Relaxed structures from a DFT study of the intrinsic stacking fault on (111) in a random diamond-cubic Si0.75Ge0.25 alloy

They can include metastable forms and reference structures, such as a clean host or a free molecule. Learned potentials proposed many of the starting structures, and made any amorphous part.

The alloy (36 Ge and 108 Si atoms), relaxed in r2SCAN:
144
Lattice="11.6584 -6.731 0 0 13.4619 0 1.9431 1.1218 19.0775" pbc="T T T"
Si 7.747 -2.252 0.373
Si 11.677 -2.226 0.41
Si 1.938 1.121 0.385
Si 5.797 1.136 0.361
Si 9.74 1.132 0.358
Ge 3.876 4.46 0.403
Ge 7.765 4.48 0.383
Ge 11.673 4.475 0.378
Si 9.721 7.826 0.388
Si 1.925 7.87 0.388
Si 5.856 7.875 0.379
Si 3.898 11.215 0.369
Si 1.938 1.151 2.749
Si 5.807 7.824 2.735
Si 9.748 7.847 2.737
Si 3.907 11.193 2.731
Ge 7.773 -2.219 2.756
Si 11.671 -2.237 2.772
Ge 5.806 1.145 2.757
Ge 9.729 1.144 2.759
Si 3.873 4.493 2.806
Si 7.742 4.482 2.783
Si 11.67 4.452 2.773
Si 1.948 7.854 2.753
Si 11.657 -4.482 3.542
Si 5.798 -1.125 3.534
Ge 7.774 8.932 3.535
Si 3.892 8.963 3.518
Si 9.745 -1.119 3.565
Si 11.698 2.246 3.576
Si 3.846 2.265 3.575
Si 7.766 2.269 3.588
Si 1.939 5.625 3.555
Si 5.819 5.608 3.556
Ge 9.719 5.597 3.572
Ge 1.957 12.341 3.552
Si 11.66 -4.521 5.926
Ge 5.791 -1.096 5.939
Si 9.725 -1.086 5.938
Si 3.872 2.225 5.948
Si 1.932 5.64 5.931
Si 5.868 5.615 5.935
Ge 3.882 8.971 5.947
Si 11.652 2.246 5.951
Si 7.775 2.259 5.971
Si 9.726 5.594 5.99
Ge 7.797 8.928 5.983
Si 1.928 12.337 5.97
Si 1.935 1.114 6.719
Si 9.718 1.134 6.748
Si 5.826 1.162 6.748
Ge 3.892 4.5 6.717
Si 11.659 4.475 6.732
Si 1.906 7.848 6.748
Ge 11.656 -2.256 6.757
Ge 7.793 -2.224 6.782
Si 7.783 4.495 6.761
Si 5.834 7.816 6.774
Si 9.764 7.816 6.778
Si 3.85 11.237 6.768
Ge 1.902 1.111 9.134
Si 5.848 1.092 9.12
Si 9.739 1.093 9.134
Si 7.777 4.519 9.145
Ge 11.647 4.469 9.149
Si 1.909 7.84 9.123
Si 5.863 7.848 9.145
Si 3.893 11.243 9.137
Si 11.637 -2.252 9.18
Si 7.781 -2.242 9.196
Ge 3.897 4.529 9.172
Si 9.712 7.865 9.157
Si 5.837 -1.127 9.937
Ge 7.788 2.242 9.943
Si 11.652 2.204 9.948
Si 1.903 5.624 9.917
Si 9.697 5.638 9.949
Ge 3.884 8.969 9.908
Si 7.776 8.978 9.947
Si 1.955 12.32 9.936
Si 11.619 -4.478 9.972
Si 9.713 -1.122 9.968
Ge 3.914 2.22 9.96
Si 5.87 5.64 9.965
Si 11.607 -4.509 12.332
Si 5.847 -1.112 12.303
Si 9.708 -1.12 12.339
Si 3.905 2.204 12.343
Si 7.805 2.221 12.343
Si 11.645 2.24 12.311
Ge 1.909 5.621 12.301
Si 5.876 5.62 12.321
Si 9.698 5.616 12.309
Ge 3.896 9.014 12.347
Si 7.772 8.975 12.316
Ge 1.931 12.349 12.33
Si 9.695 -3.363 13.11
Si 3.921 -0.015 13.107
Si 7.771 -0.008 13.115
Si 11.624 0.022 13.123
Ge 1.933 3.317 13.115
Ge 5.848 3.36 13.137
Si 9.718 3.381 13.068
Ge 3.915 6.715 13.147
Si 7.785 6.744 13.125
Si 11.61 6.734 13.125
Si 1.906 10.086 13.114
Si 5.869 10.132 13.117
Si 9.68 -3.381 15.474
Ge 3.927 -0.019 15.5
Si 7.748 -0.027 15.48
Si 11.688 0.01 15.471
Si 1.972 3.377 15.502
Si 5.828 3.371 15.541
Ge 9.701 3.411 15.464
Si 3.895 6.717 15.541
Si 7.761 6.741 15.494
Si 11.616 6.737 15.49
Ge 1.942 10.09 15.51
Si 5.846 10.091 15.481
Ge 9.715 1.103 16.248
Si 7.768 -2.253 16.288
Ge 11.653 -2.249 16.251
Ge 1.923 1.129 16.301
Si 5.865 1.136 16.311
Si 3.89 4.484 16.315
Si 7.74 4.519 16.29
Si 11.653 4.523 16.298
Si 1.952 7.821 16.309
Si 5.83 7.86 16.253
Si 9.693 7.859 16.288
Si 3.929 11.187 16.3
Si 7.762 4.468 18.643
Si 11.662 4.472 18.646
Si 7.774 -2.239 18.658
Ge 11.662 -2.242 18.694
Si 1.945 1.136 18.695
Si 5.821 1.118 18.673
Ge 9.709 1.127 18.681
Si 3.854 4.47 18.676
Si 1.952 7.85 18.673
Ge 5.836 7.884 18.651
Si 9.72 7.876 18.656
Si 3.924 11.204 18.657

The alloy (36 Ge and 108 Si atoms), relaxed in r2SCAN:
144
Lattice="11.6584 -6.731 0 0 13.4619 0 -1.9431 1.1218 19.0775" pbc="T T T"
Si 7.746 -2.251 0.37
Si 3.898 -2.246 0.372
Si 1.941 1.123 0.387
Si 5.793 1.137 0.359
Si 9.742 1.134 0.358
Si 0.02 4.505 0.414
Ge 3.875 4.458 0.397
Ge 7.762 4.483 0.383
Si 9.72 7.828 0.391
Si 1.922 7.869 0.388
Si 5.855 7.872 0.376
Ge 0.015 11.205 0.378
Si 9.747 -5.614 2.741
Si 5.805 7.819 2.73
Si 3.907 11.196 2.735
Ge 7.772 -2.218 2.752
Ge 5.8 1.148 2.755
Ge 9.734 1.146 2.759
Si 1.943 1.155 2.752
Si 0.017 4.494 2.779
Si 3.875 4.49 2.797
Si 7.736 4.484 2.784
Si 1.946 7.852 2.753
Si 0.014 11.181 2.773
Si 5.8 -1.12 3.533
Si 0.004 2.247 3.546
Ge 7.766 8.933 3.529
Si 3.892 8.961 3.507
Ge 1.955 -1.117 3.554
Si 9.744 -1.118 3.562
Si 3.847 2.272 3.591
Si 7.763 2.267 3.574
Si 1.951 5.624 3.557
Si 5.809 5.605 3.565
Ge 9.72 5.592 3.565
Si 0.043 8.979 3.589
Ge 5.815 -1.074 5.936
Si 9.729 -1.083 5.933
Si 0.007 2.21 5.931
Si 7.772 2.259 5.949
Si 1.976 5.622 5.934
Ge 3.883 8.937 5.927
Si 3.874 2.259 5.973
Si 5.829 5.594 5.952
Si 9.716 5.59 5.979
Ge 7.78 8.925 5.974
Si 0.005 8.979 5.971
Si 1.907 12.358 5.969
Si 1.943 1.122 6.748
Si 9.709 1.141 6.733
Ge 0.017 4.486 6.714
Si 7.77 4.487 6.726
Si 9.753 7.817 6.737
Ge 7.796 -2.227 6.778
Si 5.83 1.176 6.759
Si 3.889 4.497 6.753
Si 1.922 7.831 6.757
Si 5.823 7.804 6.781
Si -0.005 11.219 6.754
Ge 3.849 11.228 6.791
Si 1.962 1.085 9.123
Si 5.853 1.101 9.139
Si 9.686 1.113 9.113
Si 3.891 4.519 9.138
Ge 7.756 4.475 9.144
Si 1.977 7.85 9.134
Ge 9.686 7.838 9.145
Si 0.011 11.241 9.131
Si 7.754 -2.245 9.192
Ge 0.014 4.523 9.17
Si 5.81 7.86 9.158
Si 3.889 11.212 9.202
Si 9.681 -1.103 9.917
Ge 3.899 2.244 9.944
Si 7.769 2.208 9.945
Si 9.729 5.583 9.935
Ge 0 8.969 9.908
Si 1.949 12.332 9.945
Si 5.823 -1.12 9.964
Ge 0.034 2.218 9.969
Si 1.984 5.642 9.958
Si 5.806 5.637 9.952
Si 3.883 8.976 9.955
Si 7.731 8.98 9.959
Si 1.96 -1.112 12.309
Si 5.821 -1.119 12.335
Ge 9.686 -1.107 12.301
Si 0.022 2.204 12.349
Si 3.918 2.222 12.344
Si 7.763 2.241 12.309
Si 1.991 5.621 12.317
Si 5.813 5.615 12.311
Ge 9.705 5.615 12.33
Ge 0.011 9.014 12.347
Si 3.884 8.973 12.323
Si 7.721 8.95 12.322
Ge 9.705 -3.413 13.111
Si 0.035 -0.016 13.11
Si 3.886 -0.007 13.116
Si 7.74 0.022 13.119
Ge 1.965 3.363 13.138
Si 5.835 3.379 13.067
Si 9.681 3.354 13.117
Ge 0.033 6.716 13.148
Si 3.899 6.742 13.127
Si 7.727 6.733 13.123
Si 1.983 10.131 13.121
Si 5.811 10.099 13.107
Si 9.743 -3.354 15.499
Ge 0.04 -0.019 15.502
Si 3.863 -0.027 15.48
Si 7.802 0.01 15.469
Si 1.942 3.372 15.541
Ge 5.817 3.411 15.463
Ge 9.716 3.359 15.512
Si 0.01 6.717 15.541
Si 3.875 6.74 15.495
Si 7.732 6.738 15.489
Si 1.96 10.09 15.484
Si 5.796 10.081 15.472
Ge 5.828 1.103 16.249
Ge 7.766 -2.248 16.251
Si 1.977 1.136 16.309
Si 9.724 1.089 16.307
Si 0.001 4.484 16.313
Si 3.854 4.518 16.289
Si 7.765 4.523 16.299
Si 1.942 7.859 16.254
Si 5.806 7.859 16.286
Ge 9.694 7.861 16.304
Si 0.043 11.187 16.303
Si 3.881 11.208 16.287
Si 3.875 4.467 18.639
Si 7.773 4.474 18.647
Si 9.716 -5.594 18.699
Si 3.886 -2.24 18.658
Ge 7.776 -2.241 18.696
Si 1.933 1.118 18.67
Ge 5.822 1.129 18.683
Si 9.722 1.117 18.672
Si -0.035 4.469 18.674
Ge 1.946 7.883 18.652
Si 5.833 7.877 18.654
Si 0.037 11.204 18.659

The alloy (36 Ge and 108 Si atoms), relaxed in r2SCAN:
144
Lattice="11.6584 -6.731 0 0 13.4619 0 0 -2.2437 19.0777" pbc="T T T"
Si 9.72 -5.634 0.393
Si 3.901 -2.245 0.37
Si 7.746 -2.249 0.367
Si 1.94 1.121 0.392
Si 5.796 1.132 0.359
Si 9.74 1.129 0.358
Si 0.021 4.507 0.407
Ge 3.873 4.461 0.396
Ge 7.762 4.48 0.38
Si 1.923 7.864 0.388
Si 5.857 7.872 0.384
Ge 0.015 11.204 0.378
Si 9.747 -5.612 2.744
Si 3.911 -2.265 2.732
Ge 7.771 -2.216 2.748
Si 5.806 7.821 2.742
Ge 5.806 1.141 2.756
Ge 9.729 1.14 2.76
Si 1.942 1.154 2.759
Si 0.017 4.497 2.769
Si 3.872 4.495 2.797
Si 7.736 4.481 2.778
Si 1.946 7.846 2.753
Si 0.013 11.181 2.772
Ge 7.77 -4.522 3.532
Si 5.803 -1.124 3.55
Si 0.001 2.257 3.542
Si 3.887 8.963 3.504
Ge 1.958 -1.123 3.553
Si 9.745 -1.126 3.565
Si 3.856 2.274 3.572
Si 7.764 2.268 3.579
Si 1.944 5.62 3.572
Si 5.813 5.601 3.562
Ge 9.715 5.593 3.562
Si 0.041 8.975 3.573
Si 9.727 -1.114 5.943
Si 11.648 2.232 5.948
Si 0.009 2.274 5.923
Si 3.915 2.272 5.943
Si 5.836 5.572 5.945
Ge 3.843 8.977 5.922
Ge 7.782 -4.471 5.975
Si 1.933 -1.145 5.97
Ge 5.821 -1.104 5.965
Si 7.777 2.251 5.957
Si 1.943 5.61 5.961
Si 9.716 5.57 5.973
Si 11.656 -2.236 6.735
Ge 1.959 1.134 6.725
Si 9.709 1.121 6.714
Si 3.891 4.492 6.746
Si 11.653 4.465 6.726
Ge 9.761 -5.636 6.786
Si 3.859 -2.24 6.767
Si 7.804 -2.215 6.77
Si 5.836 1.17 6.759
Si 7.774 4.478 6.762
Si 1.901 7.839 6.752
Ge 5.814 7.816 6.794
Si 3.904 -2.284 9.133
Si 7.802 -2.267 9.146
Si 11.629 -2.256 9.115
Ge 9.701 1.109 9.135
Si 5.834 1.16 9.141
Si 3.922 4.492 9.128
Si 7.755 4.504 9.148
Ge 11.62 4.472 9.139
Si 1.948 7.875 9.127
Si 9.704 -5.618 9.199
Ge 1.956 1.163 9.178
Si 5.829 7.843 9.205
Si 11.625 -4.468 9.925
Si 9.715 -1.156 9.946
Ge 5.845 -1.12 9.939
Si 7.753 2.278 9.944
Ge 1.942 5.604 9.906
Si 0.011 8.95 9.932
Si 3.888 8.961 9.944
Si 7.768 -4.491 9.963
Ge 1.972 -1.148 9.965
Si 3.927 2.284 9.958
Si 5.828 5.61 9.96
Si 9.673 5.612 9.969
Si 7.763 -4.487 12.334
Ge 11.628 -4.471 12.306
Si 1.961 -1.162 12.346
Si 5.861 -1.141 12.339
Si 9.707 -1.121 12.309
Si 3.935 2.261 12.317
Si 7.758 2.254 12.306
Ge 11.646 2.25 12.328
Ge 1.954 5.649 12.345
Si 5.828 5.607 12.327
Si 9.662 5.583 12.33
Si 3.901 8.982 12.308
Ge 11.646 -6.777 13.113
Si 5.828 -3.371 13.112
Si 9.68 -3.341 13.118
Ge 3.906 0 13.133
Si 7.777 0.019 13.063
Si 11.625 -0.009 13.117
Ge 1.976 3.353 13.15
Si 5.844 3.377 13.129
Si 9.669 3.368 13.127
Si 7.753 6.734 13.111
Si 3.925 6.766 13.123
Si 1.977 10.082 13.109
Si 5.804 -3.392 15.477
Si 9.744 -3.354 15.467
Si 0.027 0.012 15.5
Si 3.885 0.007 15.537
Ge 7.759 0.048 15.459
Si 1.953 3.353 15.543
Si 5.819 3.375 15.497
Si 9.674 3.372 15.493
Ge 0.002 6.727 15.512
Si 3.903 6.726 15.486
Si 7.738 6.716 15.475
Ge 1.983 10.077 15.503
Ge 7.771 -2.262 16.243
Ge 9.71 -5.614 16.251
Si 3.92 -2.229 16.308
Si 1.945 1.117 16.313
Si 5.796 1.151 16.29
Si 9.709 1.155 16.3
Si 0.008 4.455 16.305
Si 3.888 4.494 16.255
Si 7.75 4.493 16.289
Ge 11.638 4.495 16.305
Si 1.987 7.821 16.306
Si 5.824 7.842 16.288
Si 5.817 1.099 18.642
Si 9.718 1.103 18.648
Ge 9.719 -5.607 18.696
Si 3.876 -2.248 18.67
Ge 7.765 -2.238 18.675
Si 1.909 1.101 18.673
Si 0.007 4.483 18.668
Ge 3.893 4.518 18.651
Si 7.777 4.509 18.658
Si 1.982 7.836 18.664
Si 5.831 7.854 18.659
Si 0.002 11.232 18.7

The alloy (36 Ge and 108 Si atoms), relaxed in r2SCAN:
144
Lattice="11.6584 -6.731 0 0 13.4619 0 -1.9431 1.1218 19.0782" pbc="T T T"
Si 7.747 -2.25 0.384
Si 3.9 -2.246 0.372
Si 1.941 1.121 0.392
Si 5.796 1.133 0.356
Si 9.742 1.133 0.369
Si 0.018 4.508 0.418
Ge 3.875 4.457 0.411
Ge 7.759 4.482 0.387
Si 9.719 7.828 0.386
Si 1.922 7.87 0.384
Si 5.854 7.87 0.384
Ge 0.016 11.206 0.389
Si 9.744 -5.613 2.735
Si 5.802 7.817 2.739
Si 1.944 7.856 2.747
Si 3.908 11.196 2.734
Ge 7.774 -2.218 2.769
Ge 5.804 1.141 2.752
Ge 9.734 1.146 2.772
Si 1.942 1.153 2.758
Si 0.015 4.498 2.783
Si 3.873 4.489 2.814
Si 7.733 4.482 2.788
Si 0.013 11.186 2.786
Si 5.801 -1.123 3.539
Si -0.002 2.25 3.538
Ge 7.766 8.929 3.529
Si 3.888 8.962 3.506
Ge 1.961 -1.118 3.555
Si 9.747 -1.117 3.576
Si 3.855 2.261 3.583
Si 7.761 2.264 3.574
Si 1.945 5.631 3.557
Si 5.81 5.602 3.573
Ge 9.712 5.599 3.562
Si 0.046 8.981 3.587
Ge 5.826 -1.079 5.929
Si 9.731 -1.082 5.934
Si 0.006 2.209 5.9
Si 3.913 2.232 5.94
Si 7.774 2.261 5.93
Si 1.94 5.644 5.915
Si 5.822 5.596 5.943
Si 0.003 8.985 5.948
Ge 3.845 8.953 5.909
Si 1.947 -1.119 5.956
Si 9.714 5.599 5.958
Ge 7.777 8.921 5.955
Ge 9.749 -3.352 6.745
Si 7.799 0.037 6.732
Ge 1.947 3.373 6.683
Si 5.837 3.361 6.731
Si 9.713 3.363 6.688
Si 0.014 6.748 6.728
Si 3.882 6.7 6.742
Si 1.918 10.116 6.743
Si -0.002 13.449 6.694
Si 3.86 0.018 6.757
Si 7.767 6.672 6.763
Ge 5.816 10.095 6.778
Si 3.901 -0.036 9.131
Si 7.762 0.002 9.116
Ge 1.949 3.404 9.136
Si 5.854 3.381 9.117
Ge 9.681 3.369 9.1
Si 0.007 6.705 9.108
Si 3.894 6.741 9.126
Si 7.752 6.738 9.138
Si 1.99 10.099 9.117
Ge 0.002 13.429 9.108
Si 9.67 -3.349 9.157
Si 5.826 10.094 9.188
Si 5.84 -1.129 9.939
Si 9.706 -1.108 9.882
Ge 3.923 2.221 9.95
Si 7.745 2.225 9.926
Si 5.823 5.613 9.925
Si 9.674 5.62 9.915
Si 1.956 5.657 9.938
Ge 0.031 8.967 9.906
Si 3.896 8.969 9.937
Si 7.754 8.97 9.943
Si 1.977 12.314 9.933
Ge -0.034 2.259 9.958
Si 1.969 -1.119 12.312
Si 5.823 -1.121 12.331
Ge 9.687 -1.113 12.29
Si 7.756 2.247 12.308
Si 1.981 5.625 12.315
Si 5.813 5.612 12.308
Ge 9.696 5.62 12.327
Si 7.726 8.948 12.328
Si 3.883 8.975 12.323
Si 0.012 2.208 12.353
Si 3.923 2.221 12.361
Ge 0.015 9.014 12.357
Ge 9.702 -3.411 13.132
Si 0.036 -0.016 13.101
Si 3.891 -0.01 13.126
Si 7.742 0.023 13.113
Ge 1.961 3.364 13.14
Si 5.834 3.383 13.086
Si 9.678 3.357 13.115
Si 3.896 6.74 13.123
Si 7.722 6.734 13.136
Si 1.986 10.13 13.137
Si 5.813 10.098 13.11
Ge 0.027 6.715 13.159
Si 9.741 -3.351 15.516
Ge 0.041 -0.02 15.497
Si 3.867 -0.03 15.489
Si 7.804 0.01 15.464
Si 1.941 3.372 15.543
Ge 5.818 3.412 15.479
Ge 9.715 3.362 15.512
Si 3.874 6.739 15.493
Si 7.729 6.737 15.5
Si 1.963 10.09 15.497
Si 5.797 10.08 15.476
Si 0.007 6.716 15.55
Ge 7.765 -2.245 16.258
Si 1.979 1.134 16.309
Ge 5.834 1.1 16.254
Si 9.722 1.091 16.309
Si 0.003 4.483 16.323
Si 3.852 4.518 16.294
Si 7.768 4.523 16.31
Si 1.944 7.856 16.259
Si 5.804 7.857 16.29
Ge 9.697 7.859 16.307
Si 0.044 11.188 16.305
Si 3.886 11.206 16.297
Si 3.873 4.466 18.646
Si 9.719 -5.596 18.703
Si 3.891 -2.242 18.667
Ge 7.775 -2.239 18.702
Si 1.934 1.116 18.671
Ge 5.827 1.125 18.688
Si 9.721 1.119 18.674
Si -0.033 4.469 18.684
Si 7.776 4.472 18.659
Ge 1.948 7.879 18.657
Si 5.831 7.875 18.658
Si 0.037 11.206 18.662

The alloy (36 Ge and 108 Si atoms), relaxed in r2SCAN:
144
Lattice="11.6584 -6.731 0 0 13.4619 0 0 -2.2437 19.0777" pbc="T T T"
Si 9.719 -5.636 0.384
Si 7.748 -2.252 0.385
Si 3.9 -2.245 0.38
Si 1.941 1.12 0.392
Si 5.797 1.133 0.358
Si 9.742 1.132 0.365
Si 0.02 4.507 0.417
Ge 3.874 4.459 0.411
Ge 7.76 4.48 0.387
Si 1.922 7.868 0.385
Si 5.855 7.87 0.383
Ge 0.016 11.206 0.391
Si 9.745 -5.617 2.731
Si 3.909 -2.264 2.743
Si 5.804 7.815 2.74
Si 1.944 7.852 2.748
Ge 7.775 -2.222 2.77
Ge 5.808 1.14 2.753
Ge 9.733 1.144 2.767
Si 1.941 1.15 2.758
Si 0.016 4.497 2.781
Si 3.873 4.491 2.814
Si 7.735 4.479 2.787
Si 0.013 11.186 2.787
Ge 7.77 -4.537 3.529
Si 11.656 -4.482 3.534
Si 5.803 -1.123 3.547
Si 3.887 8.961 3.503
Ge 1.959 -1.117 3.567
Si 9.748 -1.118 3.57
Si 3.856 2.262 3.574
Si 7.763 2.265 3.578
Si 1.944 5.63 3.565
Si 5.813 5.601 3.571
Ge 9.711 5.597 3.563
Si 0.044 8.98 3.579
Ge 5.83 -1.076 5.94
Si 9.732 -1.079 5.925
Si 0.003 2.209 5.894
Si 3.914 2.234 5.926
Si 7.777 2.263 5.937
Si 11.657 2.256 5.938
Si 1.937 5.643 5.928
Si 5.828 5.593 5.941
Ge 3.844 8.952 5.904
Ge 7.782 -4.545 5.957
Si 1.942 -1.119 5.973
Si 9.711 5.599 5.96
Si 11.645 -6.739 6.702
Ge 9.75 -3.344 6.744
Si 7.81 0.039 6.735
Ge 1.948 3.363 6.679
Si 5.833 3.359 6.731
Si 9.717 3.367 6.697
Si 3.89 6.699 6.733
Si 0.004 6.756 6.726
Si 1.913 10.106 6.742
Ge 5.818 -3.373 6.768
Si 3.86 0.028 6.755
Si 7.768 6.669 6.775
Ge 11.612 -6.719 9.117
Si 3.901 0.024 9.126
Si 7.802 0.016 9.119
Si 11.634 0.018 9.105
Ge 1.945 3.343 9.133
Si 5.83 3.366 9.12
Ge 9.709 3.367 9.114
Si 3.926 6.741 9.11
Si 1.959 10.054 9.116
Si 5.833 -3.398 9.17
Si 9.698 -3.345 9.16
Si 7.754 6.723 9.155
Si 7.773 -4.497 9.946
Si 11.621 -4.465 9.914
Ge 1.963 -1.141 9.932
Ge 5.848 -1.127 9.935
Si 9.719 -1.105 9.928
Si 3.919 2.235 9.939
Si 7.75 2.236 9.925
Si 5.825 5.598 9.935
Ge 1.95 5.653 9.908
Si 0.016 8.966 9.904
Si 3.899 8.957 9.925
Si 9.669 5.614 9.956
Si 7.765 -4.493 12.336
Ge 11.626 -4.483 12.309
Si 1.961 -1.16 12.337
Si 9.705 -1.11 12.312
Si 3.931 2.248 12.316
Si 7.755 2.248 12.306
Ge 11.647 2.253 12.321
Si 5.825 5.609 12.322
Si 9.664 5.586 12.333
Si 3.906 8.975 12.308
Si 5.864 -1.14 12.352
Ge 1.954 5.657 12.359
Ge 11.648 -6.785 13.128
Si 5.83 -3.375 13.118
Si 9.681 -3.339 13.115
Ge 3.903 -0.007 13.146
Si 7.777 0.019 13.084
Si 11.623 -0.003 13.127
Ge 1.974 3.35 13.149
Si 5.839 3.374 13.122
Si 9.667 3.367 13.126
Si 7.752 6.73 13.119
Si 3.928 6.765 13.138
Si 1.98 10.082 13.103
Si 5.807 -3.394 15.483
Si 9.744 -3.352 15.465
Si 0.028 0.011 15.512
Si 3.883 0.004 15.547
Ge 7.759 0.047 15.478
Si 1.952 3.353 15.543
Si 5.816 3.374 15.492
Si 9.674 3.371 15.492
Ge 0 6.731 15.521
Si 3.905 6.726 15.498
Si 7.737 6.715 15.481
Ge 1.984 10.078 15.498
Ge 9.709 -5.61 16.254
Ge 7.773 -2.264 16.253
Si 3.921 -2.231 16.312
Si 1.945 1.12 16.321
Si 5.794 1.154 16.294
Si 9.709 1.16 16.31
Si 0.007 4.457 16.307
Si 3.887 4.493 16.259
Si 7.748 4.491 16.288
Ge 11.639 4.493 16.307
Si 1.987 7.826 16.309
Si 5.826 7.844 16.299
Si 5.816 1.102 18.646
Ge 9.719 -5.604 18.699
Si 3.877 -2.249 18.674
Ge 7.768 -2.24 18.686
Si 1.91 1.104 18.682
Si 9.718 1.109 18.658
Si 0.006 4.484 18.671
Ge 3.891 4.516 18.656
Si 7.774 4.508 18.656
Si 1.981 7.842 18.667
Si 5.832 7.857 18.669
Si 0.003 11.231 18.701

The alloy (36 Ge and 108 Si atoms), relaxed in r2SCAN:
144
Lattice="11.6584 -6.731 0 0 13.4619 0 1.9431 1.1218 19.0777" pbc="T T T"
Si 7.749 -2.251 0.382
Si 11.678 -2.223 0.415
Si 1.941 1.122 0.393
Si 5.797 1.135 0.36
Si 9.741 1.131 0.367
Ge 3.875 4.459 0.413
Ge 7.761 4.481 0.389
Ge 11.674 4.476 0.386
Si 9.719 7.826 0.381
Si 1.922 7.869 0.386
Si 5.855 7.872 0.386
Si 3.899 11.216 0.378
Si 5.804 7.819 2.743
Si 9.746 7.846 2.729
Si 1.946 7.854 2.749
Si 3.908 11.197 2.741
Ge 7.778 -2.22 2.766
Si 11.675 -2.233 2.779
Ge 5.808 1.145 2.756
Ge 9.734 1.144 2.769
Si 1.942 1.153 2.758
Si 3.873 4.491 2.817
Si 7.737 4.48 2.79
Si 11.671 4.455 2.782
Si 11.655 -4.481 3.53
Si 5.804 -1.121 3.535
Ge 7.773 8.928 3.528
Si 3.886 8.963 3.513
Si 9.75 -1.119 3.574
Si 11.702 2.249 3.577
Si 3.854 2.263 3.584
Si 7.766 2.264 3.585
Si 1.942 5.63 3.563
Si 5.813 5.603 3.57
Ge 9.713 5.598 3.564
Ge 1.957 12.345 3.558
Si 11.659 -4.52 5.889
Ge 5.831 -1.077 5.923
Si 9.735 -1.083 5.932
Si 3.909 2.231 5.941
Si 7.78 2.259 5.946
Si 11.656 2.255 5.935
Si 1.931 5.641 5.924
Si 5.827 5.594 5.937
Ge 3.841 8.952 5.919
Si 9.715 5.6 5.963
Ge 7.788 8.92 5.955
Si 1.939 12.345 5.96
Si 3.86 0.014 6.75
Si 7.807 0.029 6.733
Si 11.663 0.027 6.734
Ge 1.937 3.364 6.686
Si 5.834 3.361 6.726
Si 9.722 3.367 6.7
Si 3.884 6.69 6.732
Si 11.65 6.73 6.701
Si 1.902 10.115 6.74
Ge 9.756 -3.347 6.757
Si 7.769 6.671 6.767
Ge 5.825 10.096 6.76
Si 3.899 -0.041 9.121
Si 7.781 -0.038 9.115
Si 11.652 0.013 9.119
Ge 1.9 3.381 9.143
Si 5.832 3.387 9.108
Ge 9.741 3.378 9.116
Si 3.893 6.704 9.11
Si 7.759 6.732 9.144
Ge 11.652 6.75 9.119
Si 1.926 10.105 9.114
Si 9.71 -3.356 9.177
Si 5.861 10.102 9.161
Si 5.846 -1.134 9.921
Si 9.723 -1.116 9.943
Ge 3.904 2.222 9.933
Ge 7.754 2.216 9.939
Si 11.687 2.237 9.933
Si 5.828 5.606 9.929
Si 9.69 5.632 9.941
Si 1.937 5.65 9.889
Ge 3.892 8.973 9.9
Si 7.776 8.971 9.939
Si 1.956 12.328 9.907
Si 11.618 -4.471 9.973
Si 11.609 -4.509 12.345
Si 5.855 -1.114 12.305
Si 9.708 -1.119 12.334
Si 3.906 2.206 12.337
Si 11.651 2.249 12.313
Ge 1.914 5.622 12.293
Si 5.865 5.612 12.311
Si 9.7 5.616 12.316
Si 7.773 8.975 12.325
Ge 1.932 12.35 12.324
Si 7.8 2.221 12.353
Ge 3.895 9.012 12.355
Si 9.696 -3.36 13.12
Si 3.925 -0.014 13.103
Si 7.774 -0.008 13.126
Si 11.627 0.025 13.115
Ge 1.937 3.319 13.123
Ge 5.845 3.36 13.148
Si 9.718 3.381 13.074
Si 7.777 6.738 13.121
Si 11.612 6.733 13.134
Si 1.909 10.091 13.124
Si 5.87 10.132 13.127
Ge 3.915 6.713 13.157
Si 9.68 -3.38 15.482
Ge 3.928 -0.019 15.497
Si 7.75 -0.03 15.489
Si 11.689 0.011 15.466
Si 1.973 3.379 15.509
Si 5.825 3.371 15.549
Ge 9.701 3.41 15.471
Si 3.895 6.717 15.55
Si 7.756 6.738 15.491
Si 11.617 6.736 15.498
Ge 1.944 10.095 15.519
Si 5.847 10.091 15.491
Si 7.767 -2.255 16.299
Ge 11.652 -2.247 16.254
Ge 1.924 1.129 16.304
Si 5.863 1.134 16.314
Ge 9.716 1.1 16.253
Si 3.888 4.484 16.324
Si 7.737 4.518 16.294
Si 11.65 4.521 16.308
Si 1.949 7.821 16.309
Si 5.829 7.858 16.26
Si 9.688 7.855 16.287
Si 3.93 11.19 16.307
Si 7.759 4.467 18.646
Si 7.774 -2.241 18.669
Ge 11.662 -2.24 18.698
Si 1.947 1.135 18.699
Si 5.82 1.116 18.676
Ge 9.71 1.125 18.686
Si 3.853 4.469 18.684
Si 11.66 4.471 18.656
Si 1.948 7.849 18.673
Ge 5.833 7.881 18.657
Si 9.715 7.873 18.656
Si 3.924 11.206 18.664
